Relaxed point defects in AgSbCs2Te4 (Fddd)

Each is one defect in a periodic cell, named by the atoms that it adds and removes. Nearby atoms may have rearranged, and its site needn't be the most stable one. Unless it was free, the lattice is the bulk crystal's, which may come from another functional.

One Ag vacancy (Ag7Cs16Sb8Te32), relaxed in r2SCAN:
63
Lattice="-13.8809 0 0 0 -7.6339 -12.7775 0 0 25.555" pbc="T T T"
Te -8.105 -7.213 -11.072
Sb -2.341 -6.009 -9.756
Ag -6.066 -5.728 -9.558
Te -11.995 -6.635 -8.054
Te -4.12 -7.23 -8.012
Te -0.123 -4.812 -8.04
Te -12.855 -3.404 -4.894
Cs -9.603 -5.727 -4.829
Cs -2.56 -5.732 -4.805
Te -5.966 -3.473 -4.833
Ag -7.806 -1.932 -3.212
Sb -4.333 -1.931 -3.217
Cs -13.019 -5.724 -1.669
Cs -6.073 -5.726 -1.623
Te -9.647 -3.467 -1.597
Te -2.687 -3.473 -1.62
Te -1.002 -0.015 1.329
Te -4.435 -7.263 1.544
Te -11.35 -7.2 1.523
Te -7.702 -4.182 1.542
Te -0.792 -4.24 1.525
Cs -4.363 -2.009 1.563
Cs -11.326 -1.945 1.559
Ag -2.597 -5.772 3.196
Sb -13.01 -5.719 3.157
Ag -9.545 -5.667 3.191
Sb -6.07 -5.721 3.169
Te -0.739 -7.273 4.813
Te -7.722 -7.198 4.831
Te -11.4 -4.164 4.811
Te -4.422 -4.24 4.831
Cs -0.975 -2.09 4.778
Cs -7.676 -1.987 4.803
Te -9.451 -3.417 7.933
Te -13.189 -0.421 7.899
Te -6.187 -0.348 7.949
Cs -13.011 -5.72 8.006
Cs -6.073 -5.72 8.023
Te -2.546 -3.493 7.987
Ag -11.312 -1.891 9.546
Sb -7.823 -1.884 9.565
Ag -4.346 -1.882 9.577
Sb -0.909 -1.93 9.584
Cs -9.516 -5.718 11.178
Cs -2.628 -5.748 11.184
Te -13.108 -3.42 11.216
Te -6.195 -3.397 11.203
Te -2.51 -0.351 11.202
Te -9.469 -0.333 11.154
Te -11.134 -3.796 14.097
Cs -0.808 -1.866 14.347
Cs -7.785 -1.787 14.338
Te -4.016 -4.237 14.495
Sb -9.784 -5.438 15.783
Te -8.009 -4.216 17.534
Cs -11.168 -1.731 17.548
Cs -4.475 -1.824 17.581
Te -2.705 -0.398 20.707
Te -9.606 -0.324 20.748
Sb -11.245 -1.893 22.338
Ag -0.844 -1.928 22.316
Te -12.918 -0.408 23.98
Te -5.964 -0.417 23.976
